Relaxed surfaces of LiAl5O8 (P4332)

Miller indices refer to the conventional cell with roughly a = 7.9 Å. A slab's termination, or an adsorbate's site, needn't be the most stable one. Unless it was free, the lattice is the bulk crystal's, which may come from another functional.

A (110) slab with H added as an adsorbate (40 Al, 1 H, 8 Li and 64 O atoms, net moment 1 μB), relaxed in RPBE with the first 78 atoms held:
113
Lattice="8.0502 0 0 0 11.3848 0 0 0 25.4544" pbc="T T F"
O 2.837 5.394 5.815
O 3.201 8.837 5.815
O 7.369 5.64 5.966
O 6.719 8.591 5.966
Al 1.156 5.656 6.146
Al 4.882 8.575 6.146
Al 4.002 5.573 7.121
O 5.063 7.041 7.075
Al 7.044 7.115 7.103
O 0.975 7.19 7.075
Al 2.036 8.658 7.121
O 1.013 1.327 7.152
O 5.025 1.52 7.152
O 0.83 4.177 7.184
O 5.191 4.226 7.237
O 0.847 10.005 7.237
O 5.208 10.054 7.184
Li 7.044 1.423 7.308
Al 6.997 4.449 7.373
Al 7.091 9.782 7.373
Al 4.247 0.061 7.53
Al 1.791 2.785 7.53
Al 0.996 0.034 8.462
Al 5.042 2.812 8.462
O 3.127 2.956 8.636
O 6.984 2.977 8.565
O 7.012 5.796 8.598
O 7.076 8.435 8.598
O 2.91 11.275 8.636
O 7.104 11.254 8.565
O 3.065 5.688 8.752
Li 0.951 5.791 8.78
Li 5.087 8.44 8.78
O 2.972 8.543 8.752
O 0.92 1.307 9.964
O 5.118 1.54 9.964
Al 2.997 4.261 10.027
Al 3.019 7.115 9.968
Al 3.041 9.97 10.027
Al 6.076 0.003 10.072
Li 3.019 1.423 10.077
Al 8.012 2.843 10.072
O 4.961 4.166 10.053
Al 6.014 5.688 10.091
Al 0.024 8.543 10.091
O 1.076 10.065 10.053
O 1.099 4.256 10.155
O 1.102 7.104 10.23
O 4.935 7.127 10.23
O 4.939 9.975 10.155
Al 1.034 0.028 11.442
Al 5.004 2.818 11.442
O 3.12 2.941 11.443
O 2.929 5.687 11.383
O 3.108 8.544 11.383
O 2.918 11.29 11.443
O 7.145 5.598 11.512
Al 0.979 5.721 11.512
Al 5.059 8.51 11.512
O 6.943 8.633 11.512
O 6.955 2.851 11.572
O 7.133 11.38 11.572
O 0.91 1.412 12.724
O 5.128 1.435 12.724
O 5.124 4.283 12.8
O 0.914 9.948 12.8
Al 1.989 2.851 12.864
Al 7.022 4.278 12.927
O 0.936 4.373 12.902
Al 3.987 5.696 12.882
Li 7.044 7.115 12.877
Al 2.051 8.535 12.882
O 5.101 9.858 12.902
Al 7.066 9.953 12.927
Al 4.049 11.38 12.864
Al 7.044 1.423 12.987
O 1.093 6.999 12.99
O 4.945 7.232 12.99
Li 1.068 0.034 14.149
O 7.001 0.013 14.216
Li 4.973 2.784 14.16
O 7.085 2.847 14.209
O 7.144 5.58 14.326
O 6.935 8.665 14.333
O 3.056 0.118 14.365
O 2.976 2.744 14.371
O 2.963 5.554 14.382
O 3.105 8.697 14.368
Al 1.012 5.777 14.494
Al 5.043 8.506 14.486
Al 5.812 5.798 15.431
Al 2.964 4.116 15.583
Li 2.991 7.144 15.615
Al 3.04 10.12 15.559
O 1.158 4.325 15.721
O 4.864 9.937 15.736
Al 5.989 11.298 15.72
Al 3.024 1.44 15.831
Al 8.017 2.992 15.834
O 4.863 4.389 15.792
O 1.05 7.059 15.765
O 4.985 7.228 15.802
Al 0.023 8.453 15.754
O 1.147 9.889 15.769
O 5.004 1.38 15.868
O 0.993 1.492 15.92
Al 5.175 2.916 16.811
Al 0.935 11.341 16.798
O 3.34 2.904 16.985
O 2.731 11.344 16.987
O 6.861 3.091 17.162
O 7.181 11.131 17.212
H 7.046 10.19 17.521

A (110) slab with H added as an adsorbate (40 Al, 1 H, 8 Li and 64 O atoms, net moment 1 μB), relaxed in RPBE with the first 78 atoms held:
113
Lattice="8.0502 0 0 0 11.3848 0 0 0 25.4544" pbc="T T F"
O 2.837 5.394 5.815
O 3.201 8.837 5.815
O 7.369 5.64 5.966
O 6.719 8.591 5.966
Al 1.156 5.656 6.146
Al 4.882 8.575 6.146
Al 4.002 5.573 7.121
O 5.063 7.041 7.075
Al 7.044 7.115 7.103
O 0.975 7.19 7.075
Al 2.036 8.658 7.121
O 1.013 1.327 7.152
O 5.025 1.52 7.152
O 0.83 4.177 7.184
O 5.191 4.226 7.237
O 0.847 10.005 7.237
O 5.208 10.054 7.184
Li 7.044 1.423 7.308
Al 6.997 4.449 7.373
Al 7.091 9.782 7.373
Al 4.247 0.061 7.53
Al 1.791 2.785 7.53
Al 0.996 0.034 8.462
Al 5.042 2.812 8.462
O 3.127 2.956 8.636
O 6.984 2.977 8.565
O 7.012 5.796 8.598
O 7.076 8.435 8.598
O 2.91 11.275 8.636
O 7.104 11.254 8.565
O 3.065 5.688 8.752
Li 0.951 5.791 8.78
Li 5.087 8.44 8.78
O 2.972 8.543 8.752
O 0.92 1.307 9.964
O 5.118 1.54 9.964
Al 2.997 4.261 10.027
Al 3.019 7.115 9.968
Al 3.041 9.97 10.027
Al 6.076 0.003 10.072
Li 3.019 1.423 10.077
Al 8.012 2.843 10.072
O 4.961 4.166 10.053
Al 6.014 5.688 10.091
Al 0.024 8.543 10.091
O 1.076 10.065 10.053
O 1.099 4.256 10.155
O 1.102 7.104 10.23
O 4.935 7.127 10.23
O 4.939 9.975 10.155
Al 1.034 0.028 11.442
Al 5.004 2.818 11.442
O 3.12 2.941 11.443
O 2.929 5.687 11.383
O 3.108 8.544 11.383
O 2.918 11.29 11.443
O 7.145 5.598 11.512
Al 0.979 5.721 11.512
Al 5.059 8.51 11.512
O 6.943 8.633 11.512
O 6.955 2.851 11.572
O 7.133 11.38 11.572
O 0.91 1.412 12.724
O 5.128 1.435 12.724
O 5.124 4.283 12.8
O 0.914 9.948 12.8
Al 1.989 2.851 12.864
Al 7.022 4.278 12.927
O 0.936 4.373 12.902
Al 3.987 5.696 12.882
Li 7.044 7.115 12.877
Al 2.051 8.535 12.882
O 5.101 9.858 12.902
Al 7.066 9.953 12.927
Al 4.049 11.38 12.864
Al 7.044 1.423 12.987
O 1.093 6.999 12.99
O 4.945 7.232 12.99
Li 1.061 0.048 14.138
Li 4.968 2.791 14.13
O 7 0.006 14.212
O 7.081 2.84 14.215
O 7.159 5.571 14.332
O 6.933 8.653 14.333
O 3.036 0.092 14.36
O 2.997 2.755 14.365
O 2.96 5.515 14.375
O 3.073 8.709 14.373
Al 1.012 5.737 14.476
Al 5.017 8.489 14.482
Al 3 4.129 15.586
Li 3.026 7.112 15.583
Al 0.084 8.341 15.612
Al 3.042 10.107 15.59
Al 0.048 2.933 15.718
O 1.163 4.297 15.741
Al 6.023 5.904 15.709
O 4.873 9.935 15.733
Al 3.008 1.412 15.797
O 4.975 1.365 15.847
O 1.059 1.472 15.824
O 1.134 7.001 15.767
O 4.908 7.212 15.753
Al 6.039 11.282 15.8
O 4.988 4.417 15.909
O 1.081 9.795 15.876
Al 5.114 2.878 16.782
Al 0.856 11.33 16.783
O 3.318 2.899 16.975
O 2.68 11.331 16.969
O 7.194 0.044 17.178
O 6.903 2.745 17.205
H 7.045 1.764 17.438

A (110) slab (40 Al, 8 Li and 64 O atoms), relaxed in RPBE with the first 78 atoms held:
112
Lattice="8.0502 0 0 0 11.3848 0 0 0 25.4544" pbc="T T F"
O 2.837 5.394 5.815
O 3.201 8.837 5.815
O 7.369 5.64 5.966
O 6.719 8.591 5.966
Al 1.156 5.656 6.146
Al 4.882 8.575 6.146
Al 4.002 5.573 7.121
O 5.063 7.041 7.075
Al 7.044 7.115 7.103
O 0.975 7.19 7.075
Al 2.036 8.658 7.121
O 1.013 1.327 7.152
O 5.025 1.52 7.152
O 0.83 4.177 7.184
O 5.191 4.226 7.237
O 0.847 10.005 7.237
O 5.208 10.054 7.184
Li 7.044 1.423 7.308
Al 6.997 4.449 7.373
Al 7.091 9.782 7.373
Al 4.247 0.061 7.53
Al 1.791 2.785 7.53
Al 0.996 0.034 8.462
Al 5.042 2.812 8.462
O 3.127 2.956 8.636
O 6.984 2.977 8.565
O 7.012 5.796 8.598
O 7.076 8.435 8.598
O 2.91 11.275 8.636
O 7.104 11.254 8.565
O 3.065 5.688 8.752
Li 0.951 5.791 8.78
Li 5.087 8.44 8.78
O 2.972 8.543 8.752
O 0.92 1.307 9.964
O 5.118 1.54 9.964
Al 2.997 4.261 10.027
Al 3.019 7.115 9.968
Al 3.041 9.97 10.027
Al 6.076 0.003 10.072
Li 3.019 1.423 10.077
Al 8.012 2.843 10.072
O 4.961 4.166 10.053
Al 6.014 5.688 10.091
Al 0.024 8.543 10.091
O 1.076 10.065 10.053
O 1.099 4.256 10.155
O 1.102 7.104 10.23
O 4.935 7.127 10.23
O 4.939 9.975 10.155
Al 1.034 0.028 11.442
Al 5.004 2.818 11.442
O 3.12 2.941 11.443
O 2.929 5.687 11.383
O 3.108 8.544 11.383
O 2.918 11.29 11.443
O 7.145 5.598 11.512
Al 0.979 5.721 11.512
Al 5.059 8.51 11.512
O 6.943 8.633 11.512
O 6.955 2.851 11.572
O 7.133 11.38 11.572
O 0.91 1.412 12.724
O 5.128 1.435 12.724
O 5.124 4.283 12.8
O 0.914 9.948 12.8
Al 1.989 2.851 12.864
Al 7.022 4.278 12.927
O 0.936 4.373 12.902
Al 3.987 5.696 12.882
Li 7.044 7.115 12.877
Al 2.051 8.535 12.882
O 5.101 9.858 12.902
Al 7.066 9.953 12.927
Al 4.049 11.38 12.864
Al 7.044 1.423 12.987
O 1.093 6.999 12.99
O 4.945 7.232 12.99
Li 1.061 0.097 14.175
Li 4.976 2.748 14.176
O 7.091 2.851 14.203
O 6.997 11.38 14.202
O 7.153 5.583 14.318
O 6.935 8.648 14.318
O 3.051 0.104 14.357
O 2.987 2.743 14.357
O 2.96 5.562 14.39
O 3.078 8.669 14.39
Al 1.017 5.726 14.493
Al 5.02 8.505 14.493
Al 5.815 5.754 15.423
Al 0.222 8.478 15.423
Al 2.972 4.09 15.582
Li 3.018 7.116 15.647
Al 3.066 10.142 15.582
O 1.166 4.313 15.718
O 4.872 9.918 15.717
Al 8.027 2.965 15.833
O 4.856 4.361 15.772
O 0.999 7.019 15.802
O 5.037 7.212 15.802
O 1.182 9.87 15.771
Al 6.061 11.266 15.833
O 4.999 1.348 15.878
Al 3.019 1.423 15.85
O 1.038 1.498 15.878
Al 5.181 2.881 16.81
Al 0.856 11.349 16.809
O 3.344 2.899 16.989
O 2.694 11.332 16.989
O 6.862 3.14 17.14
O 7.226 11.089 17.14
